Relaxed structures: P63mc MgTe(10-10) on Fm-3m PbSe(111)

1 cell of MgTe(10-10) on 2 of PbSe(111), with [1-210] along [1-10]; the film is strained by +1.2% and −4.6% in the plane and +1.7% along its normal. The learned potential PET-MAD placed the film on the substrate, for up to three pairs of terminations. DFT then relaxed up to 6 Å on each side of the interface, with the rest of the substrate held and the rest of the film rigid, and the same atoms of each slab alone.

The interface (10 Mg, 14 Pb, 14 Se and 10 Te atoms), relaxed in r2SCAN+rVV10:
48
Lattice="-2.1726 3.763 0 -6.5178 -3.763 0 0 0 57.6" pbc="T T F"
Pb -4.45 2.447 6.96
Se -2.262 1.203 8.336
Se -4.281 -2.464 8.454
Pb -4.404 -0.027 10.134
Pb -2.183 3.751 10.272
Se -6.569 -1.284 11.96
Se -2.119 -1.221 12.028
Pb -4.345 -2.509 13.77
Pb -2.173 1.254 13.77
Se -4.345 0 15.544
Se 0 0 15.544
Pb -6.518 -1.254 17.318
Pb -2.173 -1.254 17.318
Se -4.345 -2.509 19.092
Se -2.173 1.254 19.092
Pb -4.345 0 20.866
Pb 0 0 20.866
Se -6.518 -1.254 22.64
Se -2.173 -1.254 22.64
Pb -4.345 -2.509 24.414
Pb -2.173 1.254 24.414
Se -4.376 -0.019 26.106
Se -8.656 0.017 26.297
Pb -4.249 2.562 27.938
Pb -6.463 -1.226 28.043
Se -2.13 1.276 29.505
Se -6.662 1.166 30.211
Pb -4.007 0.19 31.233
Mg -7.609 0.616 32.617
Te -3.489 2.996 33.027
Te -5.68 -0.78 34.206
Mg -3.219 0.644 34.481
Mg -6.447 -1.223 36.889
Te -2.345 1.143 37.026
Mg -4.327 2.507 38.34
Te -6.744 1.114 38.378
Mg -7.589 0.627 40.991
Te -3.484 2.993 40.952
Te -5.657 -0.767 42.391
Mg -3.241 0.625 42.353
Mg -6.502 -1.254 45.004
Te -2.398 1.111 44.965
Mg -4.367 2.484 46.306
Te -6.772 1.097 46.447
Te -3.55 2.96 48.943
Mg -7.586 0.618 49.135
Mg -3.732 0.345 49.726
Te -5.877 -0.906 50.655

The strained slab of P63mc MgTe(10-10) alone (10 Mg and 10 Te atoms), relaxed in r2SCAN+rVV10:
20
Lattice="-2.1726 3.763 0 -6.5178 -3.763 0 0 0 32" pbc="T T F"
Te -3.691 2.865 7.014
Mg -8.068 0.353 7.958
Mg -3.229 0.624 8.531
Te -5.709 -0.794 8.736
Te -2.42 1.097 11.225
Mg -6.534 -1.273 11.365
Te -6.731 1.12 12.709
Mg -4.314 2.513 12.67
Mg -7.576 0.633 15.322
Te -3.471 2.999 15.283
Te -5.644 -0.761 16.721
Mg -3.228 0.632 16.683
Mg -6.489 -1.248 19.334
Te -2.385 1.117 19.295
Mg -4.354 2.49 20.636
Te -6.759 1.103 20.777
Te -3.537 2.966 23.273
Mg -7.573 0.624 23.466
Mg -3.72 0.352 24.056
Te -5.864 -0.9 24.985
